Relaxed structures from a DFT study of interstitial W at the 90° Shockley partial in Si (Fd-3m)

They can include metastable forms and reference structures, such as a clean host or a free molecule. Learned potentials proposed many of the starting structures, and made any amorphous part.

The defect in the dipole's cell (Si576W, charge +1, net moment 1 μB), relaxed in r2SCAN:
577
Lattice="18.8602 -18.9094 0.0129 21.0645 18.9094 -0.0214 0 0 15.3992" pbc="T T T"
Si 19.638 -16.15 0.018
Si 21.826 -15.347 0.02
Si 15.066 -13.004 0.013
Si 21.737 -12.989 0.015
Si 17.289 -12.206 0.016
Si 23.921 -12.159 0.014
Si 10.552 -9.856 0.013
Si 17.259 -9.841 0.013
Si 23.899 -9.817 0.011
Si 19.486 -9.055 0.013
Si 19.517 -6.696 0.013
Si 26.132 -6.695 0.007
Si 8.261 -5.88 0.01
Si 15.071 -5.898 0.007
Si 21.745 -5.906 0.011
Si 28.342 -5.928 0.027
Si 21.846 -3.55 0.011
Si 15.167 -3.532 0.007
Si 3.683 -2.755 0.019
Si 17.441 -2.761 0.009
Si 24.077 -2.76 0.006
Si 17.733 -0.412 0.018
Si 1.084 0.397 0.028
Si 19.97 0.394 0.003
Si 20.241 2.744 0.012
Si 34.004 2.688 0.013
Si 7.337 2.792 0.003
Si 13.739 2.895 0.019
Si 22.484 3.548 0.012
Si 29.299 3.474 0.032
Si 36.216 3.542 0.001
Si 15.948 3.602 0.01
Si 16.013 5.936 0.011
Si 22.612 5.904 0.003
Si 29.369 5.861 -0.004
Si 18.224 6.708 0.004
Si 24.856 6.679 0.003
Si 31.616 6.654 -0.006
Si 11.642 9.065 -0.007
Si 18.249 9.053 0.005
Si 24.893 9.05 0.003
Si 13.853 9.813 0.027
Si 20.455 9.848 -0.002
Si 27.127 9.835 0.014
Si 20.425 12.204 -0.005
Si 27.104 12.211 0.001
Si 16.03 12.927 -0.01
Si 22.632 12.997 -0.006
Si 22.541 15.355 -0.009
Si 18.118 16.128 -0.01
Si 28.405 -3.579 0.059
Si 30.622 -2.876 0.149
Si 3.35 -0.396 0.08
Si 7.63 0.429 0.072
Si 26.926 2.922 0.065
Si 13.837 12.143 0.06
Si 13.348 0.612 0.266
Si 31.146 -0.635 0.649
Si 11.134 0.617 1.258
Si 33.348 -0.62 1.659
Si 11.72 -3.425 1.807
Si 10.574 2.868 1.762
Si 16.319 -16.149 1.939
Si 18.521 -15.345 1.943
Si 18.421 -12.989 1.938
Si 25.022 -12.957 1.925
Si 13.895 -12.257 1.936
Si 20.629 -12.197 1.938
Si 13.892 -9.864 1.929
Si 20.597 -9.841 1.935
Si 27.186 -9.817 1.91
Si 16.132 -9.065 1.94
Si 29.404 -9.093 1.929
Si 9.432 -9.041 1.941
Si 22.806 -9.04 1.937
Si 29.403 -6.772 1.937
Si 16.167 -6.688 1.943
Si 22.835 -6.689 1.936
Si 9.436 -6.636 1.929
Si 18.414 -5.911 1.94
Si 25.051 -5.905 1.929
Si 11.688 -5.824 1.87
Si 4.837 -3.531 1.948
Si 18.517 -3.548 1.944
Si 25.141 -3.549 1.931
Si 33.763 -2.907 1.926
Si 20.768 -2.758 1.936
Si 14.057 -2.702 1.911
Si 21.041 -0.408 1.918
Si 27.594 -0.369 1.86
Si 23.314 0.375 1.873
Si 37.722 0.402 1.916
Si 23.567 2.724 1.93
Si 4.073 2.762 1.934
Si 16.959 2.75 1.94
Si 32.724 3.385 1.921
Si 19.182 3.545 1.94
Si 6.224 3.61 1.906
Si 12.707 3.731 1.924
Si 32.718 5.801 1.916
Si 19.294 5.898 1.93
Si 25.985 5.88 1.922
Si 12.731 6.039 1.933
Si 14.949 6.732 1.937
Si 21.517 6.698 1.929
Si 8.34 6.769 1.864
Si 28.267 9.029 1.933
Si 14.956 9.058 1.948
Si 21.555 9.057 1.926
Si 17.155 9.841 1.931
Si 23.779 9.848 1.925
Si 17.124 12.182 1.929
Si 23.758 12.214 1.921
Si 19.314 12.985 1.922
Si 25.981 13.011 1.926
Si 19.221 15.335 1.915
Si 21.403 16.143 1.915
Si 21.09 18.502 1.927
Si 31.601 -6.023 2.019
Si 7.06 -2.704 1.956
Si 27.348 -2.75 1.955
Si 14.527 -0.374 2.014
Si 4.48 0.416 2
Si 16.745 0.397 1.966
Si 30.367 2.637 2.005
Si 25.839 3.496 2.041
Si 28.254 6.624 1.953
Si 31.592 -3.701 2.085
Si 6.793 -0.337 2.107
Si 29.805 0.337 2.291
Si 11.233 -0.341 3.465
Si 34.261 0.334 3.668
Si 9.464 3.685 3.697
Si 26.089 -9.066 3.841
Si 12.777 -9.032 3.846
Si 12.793 -6.632 3.825
Si 10.661 -2.649 3.755
Si 24.292 -0.409 3.835
Si 36.573 -0.42 3.779
Si 1.108 0.406 3.847
Si 26.508 0.364 3.795
Si 33.979 2.699 3.822
Si 13.679 2.783 3.831
Si 36.204 3.53 3.832
Si 22.623 5.904 3.848
Si 9.447 6.01 3.767
Si 24.868 6.689 3.848
Si 24.91 9.066 3.843
Si 20.418 12.192 3.846
Si 27.149 12.254 3.844
Si 22.623 12.986 3.844
Si 22.526 15.343 3.839
Si 18.115 16.143 3.835
Si 19.644 -16.145 3.868
Si 21.83 -15.341 3.87
Si 15.062 -13.013 3.857
Si 21.732 -12.99 3.863
Si 17.286 -12.215 3.861
Si 23.924 -12.192 3.859
Si 10.548 -9.87 3.861
Si 17.262 -9.85 3.86
Si 23.89 -9.848 3.858
Si 19.487 -9.062 3.86
Si 19.521 -6.703 3.86
Si 26.094 -6.737 3.854
Si 28.305 -6.023 3.85
Si 15.056 -5.871 3.866
Si 21.746 -5.907 3.86
Si 8.325 -5.802 3.863
Si 28.328 -3.71 3.861
Si 21.849 -3.553 3.858
Si 34.827 -3.618 3.878
Si 15.128 -3.494 3.873
Si 8.313 -3.387 3.854
Si 3.66 -2.764 3.863
Si 24.076 -2.763 3.857
Si 17.423 -2.747 3.871
Si 3.338 -0.404 3.871
Si 17.723 -0.398 3.926
Si 13.43 0.425 3.906
Si 19.994 0.391 3.88
Si 20.255 2.743 3.863
Si 26.997 2.683 3.929
Si 7.291 2.895 3.858
Si 15.897 3.547 3.861
Si 22.499 3.54 3.862
Si 29.358 5.822 3.91
Si 15.992 5.897 3.859
Si 31.61 6.634 3.852
Si 18.206 6.683 3.854
Si 11.639 6.776 3.855
Si 18.239 9.033 3.85
Si 11.636 9.096 3.862
Si 13.857 9.81 3.878
Si 20.446 9.836 3.851
Si 27.152 9.86 3.852
Si 13.846 12.131 3.908
Si 16.024 12.95 3.861
Si 30.472 -2.872 4.009
Si 29.327 3.423 3.969
Si 7.703 0.605 4.124
Si 29.914 -0.62 4.505
Si 9.906 0.609 5.125
Si 27.708 -0.613 5.531
Si 10.44 2.853 5.629
Si 11.712 -3.434 5.74
Si 33.428 -0.434 5.702
Si 37.698 0.394 5.701
Si 8.354 6.752 5.716
Si 21.105 18.51 5.74
Si 16.295 -16.157 5.784
Si 18.503 -15.357 5.791
Si 18.411 -12.998 5.79
Si 25.02 -12.942 5.798
Si 13.941 -12.207 5.782
Si 20.62 -12.208 5.79
Si 20.587 -9.852 5.788
Si 13.916 -9.831 5.77
Si 27.193 -9.824 5.763
Si 22.795 -9.059 5.783
Si 29.396 -9.054 5.794
Si 9.432 -9.046 5.788
Si 16.151 -9.049 5.783
Si 16.182 -6.682 5.78
Si 22.818 -6.713 5.786
Si 29.394 -6.728 5.802
Si 9.436 -6.644 5.785
Si 31.604 -6.005 5.837
Si 18.427 -5.908 5.784
Si 25.029 -5.942 5.781
Si 11.683 -5.832 5.764
Si 25.095 -3.606 5.786
Si 4.822 -3.549 5.778
Si 18.534 -3.55 5.784
Si 27.304 -2.892 5.78
Si 20.785 -2.754 5.787
Si 33.71 -2.798 5.777
Si 7.03 -2.707 5.77
Si 14.02 -2.697 5.821
Si 21.065 -0.405 5.798
Si 4.321 0.41 5.822
Si 23.303 0.4 5.785
Si 16.946 2.744 5.79
Si 23.592 2.749 5.788
Si 4.075 2.774 5.784
Si 19.178 3.535 5.784
Si 25.862 3.535 5.804
Si 32.86 3.506 5.784
Si 6.232 3.632 5.802
Si 12.652 3.586 5.757
Si 12.698 5.932 5.765
Si 19.292 5.893 5.778
Si 25.973 5.9 5.779
Si 32.785 5.88 5.772
Si 14.915 6.685 5.783
Si 21.519 6.687 5.775
Si 28.23 6.666 5.805
Si 14.941 9.021 5.793
Si 21.555 9.048 5.773
Si 28.26 9.052 5.784
Si 17.146 9.81 5.774
Si 23.779 9.838 5.769
Si 17.127 12.151 5.768
Si 23.753 12.203 5.765
Si 19.31 12.985 5.767
Si 25.975 12.995 5.767
Si 19.225 15.343 5.76
Si 21.41 16.148 5.763
Si 31.583 -3.682 5.883
Si 6.528 -0.372 5.884
Si 16.591 0.402 5.852
Si 30.639 2.675 5.881
Si 14.267 -0.335 5.951
Si 31.243 0.367 6.143
Si 9.813 -0.372 7.31
Si 10.41 -2.68 7.597
Si 26.783 0.334 7.555
Si 34.521 0.367 7.598
Si 9.46 3.678 7.589
Si 9.438 6.001 7.643
Si 19.634 -16.15 7.719
Si 21.823 -15.347 7.72
Si 15.07 -12.997 7.714
Si 21.735 -12.99 7.715
Si 17.292 -12.203 7.717
Si 23.92 -12.16 7.714
Si 10.551 -9.862 7.715
Si 17.262 -9.837 7.714
Si 23.898 -9.819 7.711
Si 12.787 -9.051 7.697
Si 19.488 -9.053 7.714
Si 26.105 -9.036 7.689
Si 12.817 -6.666 7.676
Si 19.521 -6.692 7.715
Si 26.128 -6.696 7.706
Si 8.262 -5.881 7.708
Si 15.073 -5.897 7.707
Si 21.75 -5.902 7.713
Si 28.338 -5.923 7.73
Si 28.385 -3.576 7.745
Si 34.823 -3.641 7.671
Si 8.188 -3.507 7.698
Si 15.171 -3.531 7.708
Si 21.858 -3.544 7.716
Si 3.684 -2.755 7.717
Si 17.446 -2.759 7.71
Si 24.095 -2.753 7.71
Si 17.743 -0.411 7.721
Si 24.462 -0.412 7.65
Si 36.73 -0.414 7.659
Si 1.084 0.397 7.727
Si 19.985 0.393 7.706
Si 20.252 2.743 7.711
Si 27.034 2.692 7.669
Si 34.014 2.701 7.713
Si 7.336 2.793 7.702
Si 13.737 2.895 7.718
Si 29.337 3.437 7.743
Si 22.499 3.544 7.708
Si 36.223 3.547 7.704
Si 15.946 3.602 7.709
Si 29.366 5.834 7.717
Si 16.013 5.936 7.71
Si 22.614 5.903 7.706
Si 31.613 6.646 7.696
Si 11.64 6.747 7.685
Si 18.223 6.707 7.703
Si 24.854 6.69 7.698
Si 11.638 9.071 7.692
Si 18.249 9.052 7.702
Si 24.892 9.056 7.7
Si 13.854 9.806 7.715
Si 20.455 9.849 7.696
Si 27.129 9.833 7.709
Si 13.839 12.132 7.736
Si 20.426 12.204 7.692
Si 27.106 12.209 7.698
Si 16.027 12.933 7.682
Si 22.632 12.998 7.69
Si 22.541 15.357 7.688
Si 18.116 16.131 7.681
Si 30.605 -2.865 7.844
Si 3.35 -0.396 7.779
Si 7.63 0.43 7.772
Si 13.347 0.612 7.965
Si 31.149 -0.618 8.32
Si 11.133 0.618 8.956
Si 33.342 -0.622 9.351
Si 11.721 -3.423 9.507
Si 10.573 2.869 9.461
Si 16.314 -16.151 9.645
Si 18.517 -15.346 9.647
Si 18.42 -12.99 9.639
Si 25.022 -12.957 9.625
Si 13.897 -12.255 9.638
Si 20.628 -12.198 9.638
Si 13.894 -9.862 9.63
Si 20.598 -9.842 9.636
Si 27.185 -9.817 9.61
Si 16.134 -9.063 9.64
Si 29.399 -9.087 9.633
Si 9.435 -9.037 9.641
Si 22.806 -9.04 9.638
Si 29.398 -6.765 9.641
Si 16.169 -6.687 9.643
Si 22.838 -6.689 9.637
Si 9.438 -6.633 9.629
Si 18.417 -5.909 9.641
Si 25.054 -5.903 9.632
Si 11.69 -5.822 9.569
Si 4.837 -3.53 9.646
Si 18.523 -3.546 9.646
Si 25.153 -3.55 9.638
Si 33.77 -2.909 9.614
Si 20.777 -2.755 9.639
Si 14.058 -2.702 9.61
Si 21.058 -0.405 9.626
Si 27.632 -0.39 9.615
Si 23.34 0.38 9.585
Si 37.716 0.401 9.608
Si 23.596 2.732 9.627
Si 4.072 2.762 9.634
Si 16.958 2.752 9.638
Si 32.732 3.389 9.63
Si 19.182 3.545 9.634
Si 25.87 3.532 9.57
Si 6.223 3.609 9.606
Si 12.706 3.732 9.623
Si 32.721 5.803 9.619
Si 19.293 5.9 9.629
Si 25.988 5.905 9.617
Si 12.731 6.04 9.631
Si 14.948 6.734 9.635
Si 21.516 6.7 9.627
Si 8.339 6.769 9.565
Si 28.269 9.04 9.633
Si 14.955 9.06 9.643
Si 21.554 9.06 9.624
Si 17.154 9.841 9.626
Si 23.776 9.857 9.619
Si 17.124 12.182 9.62
Si 23.756 12.219 9.619
Si 19.313 12.986 9.618
Si 25.98 13.014 9.622
Si 19.219 15.336 9.608
Si 21.402 16.143 9.612
Si 21.087 18.501 9.623
Si 31.61 -6.058 9.697
Si 31.617 -3.749 9.733
Si 27.366 -2.754 9.678
Si 7.06 -2.703 9.655
Si 14.527 -0.373 9.711
Si 4.479 0.416 9.7
Si 16.745 0.398 9.664
Si 30.382 2.648 9.733
Si 28.256 6.642 9.652
Si 6.792 -0.337 9.807
Si 29.843 0.344 9.977
Si 11.233 -0.34 11.164
Si 34.262 0.321 11.366
Si 9.464 3.685 11.397
Si 26.09 -9.065 11.543
Si 12.779 -9.03 11.547
Si 12.795 -6.63 11.525
Si 10.661 -2.647 11.454
Si 36.576 -0.422 11.475
Si 1.104 0.405 11.544
Si 26.499 0.376 11.525
Si 33.962 2.682 11.532
Si 13.68 2.784 11.529
Si 26.923 2.756 11.516
Si 22.499 3.547 11.544
Si 36.193 3.523 11.543
Si 22.623 5.911 11.546
Si 9.447 6.009 11.466
Si 24.863 6.71 11.532
Si 18.238 9.035 11.548
Si 24.906 9.081 11.539
Si 20.445 9.838 11.55
Si 27.148 9.872 11.547
Si 20.416 12.194 11.545
Si 27.148 12.262 11.543
Si 22.622 12.986 11.544
Si 22.523 15.343 11.538
Si 18.119 16.14 11.532
Si 19.645 -16.146 11.569
Si 21.83 -15.341 11.571
Si 15.058 -13.02 11.558
Si 21.733 -12.99 11.564
Si 17.283 -12.219 11.562
Si 23.925 -12.191 11.56
Si 10.552 -9.863 11.562
Si 17.259 -9.854 11.56
Si 23.891 -9.847 11.559
Si 19.486 -9.065 11.561
Si 19.52 -6.706 11.561
Si 26.098 -6.735 11.555
Si 28.305 -6.013 11.566
Si 15.056 -5.871 11.565
Si 21.745 -5.911 11.562
Si 8.325 -5.798 11.562
Si 28.353 -3.695 11.582
Si 21.849 -3.56 11.563
Si 34.834 -3.628 11.568
Si 15.127 -3.494 11.571
Si 8.313 -3.384 11.553
Si 3.658 -2.765 11.562
Si 24.076 -2.773 11.561
Si 17.421 -2.746 11.569
Si 3.336 -0.404 11.57
Si 17.719 -0.397 11.624
Si 24.297 -0.428 11.561
Si 13.429 0.426 11.603
Si 19.989 0.394 11.574
Si 20.255 2.746 11.555
Si 7.291 2.894 11.558
Si 15.897 3.551 11.559
Si 15.99 5.902 11.559
Si 29.36 5.857 11.616
Si 31.614 6.644 11.553
Si 18.205 6.686 11.552
Si 11.639 6.775 11.554
Si 11.637 9.095 11.561
Si 13.859 9.806 11.577
Si 13.849 12.126 11.605
Si 16.028 12.942 11.555
Si 30.546 -2.965 11.667
Si 29.338 3.475 11.677
Si 7.703 0.605 11.823
Si 30.096 -0.72 12.09
Si 9.906 0.609 12.825
Si 27.951 -0.589 13.084
Si 10.442 2.853 13.329
Si 11.711 -3.432 13.44
Si 33.477 -0.466 13.413
Si 37.698 0.39 13.402
Si 8.355 6.75 13.416
Si 21.105 18.509 13.441
Si 16.296 -16.16 13.486
Si 18.505 -15.357 13.492
Si 18.412 -12.998 13.49
Si 25.021 -12.942 13.498
Si 13.924 -12.232 13.482
Si 20.622 -12.205 13.49
Si 13.905 -9.848 13.47
Si 20.591 -9.848 13.488
Si 27.194 -9.826 13.463
Si 16.143 -9.06 13.482
Si 22.802 -9.051 13.483
Si 29.398 -9.06 13.496
Si 9.432 -9.038 13.487
Si 16.175 -6.689 13.48
Si 22.83 -6.7 13.486
Si 29.4 -6.736 13.504
Si 9.436 -6.639 13.484
Si 31.614 -6.023 13.545
Si 18.421 -5.913 13.483
Si 25.047 -5.922 13.482
Si 11.684 -5.829 13.463
Si 18.526 -3.554 13.482
Si 25.124 -3.575 13.489
Si 4.821 -3.548 13.479
Si 20.774 -2.758 13.483
Si 27.342 -2.828 13.518
Si 33.737 -2.825 13.481
Si 7.03 -2.707 13.47
Si 14.019 -2.695 13.52
Si 21.045 -0.407 13.495
Si 4.319 0.409 13.521
Si 16.587 0.404 13.548
Si 23.276 0.397 13.48
W 27.892 1.872 13.525
Si 16.946 2.746 13.487
Si 23.55 2.745 13.481
Si 4.077 2.774 13.483
Si 19.179 3.538 13.479
Si 32.801 3.454 13.497
Si 6.233 3.632 13.502
Si 12.654 3.585 13.456
Si 25.772 3.59 13.527
Si 32.759 5.846 13.473
Si 12.7 5.93 13.464
Si 19.291 5.896 13.477
Si 25.973 5.937 13.459
Si 14.914 6.69 13.485
Si 21.517 6.691 13.473
Si 28.227 6.696 13.499
Si 14.939 9.028 13.499
Si 21.554 9.051 13.472
Si 28.256 9.074 13.482
Si 17.146 9.81 13.475
Si 23.778 9.838 13.472
Si 17.127 12.151 13.47
Si 23.752 12.203 13.467
Si 19.31 12.984 13.469
Si 25.973 12.997 13.468
Si 19.223 15.341 13.462
Si 21.409 16.146 13.464
Si 31.611 -3.706 13.591
Si 6.527 -0.372 13.583
Si 14.264 -0.334 13.649
Si 30.536 2.543 13.563
Si 31.282 0.275 13.841
Si 9.814 -0.372 15.01
Si 26.736 0.355 15.206
Si 10.41 -2.679 15.297
Si 24.44 -0.421 15.331
Si 34.536 0.36 15.31
Si 9.461 3.677 15.289
Si 9.439 6 15.343
Si 12.787 -9.051 15.396
Si 26.106 -9.036 15.388
Si 12.816 -6.666 15.374
Si 34.828 -3.65 15.387
Si 8.187 -3.507 15.398
Si 36.742 -0.416 15.367
Si 11.643 6.742 15.384
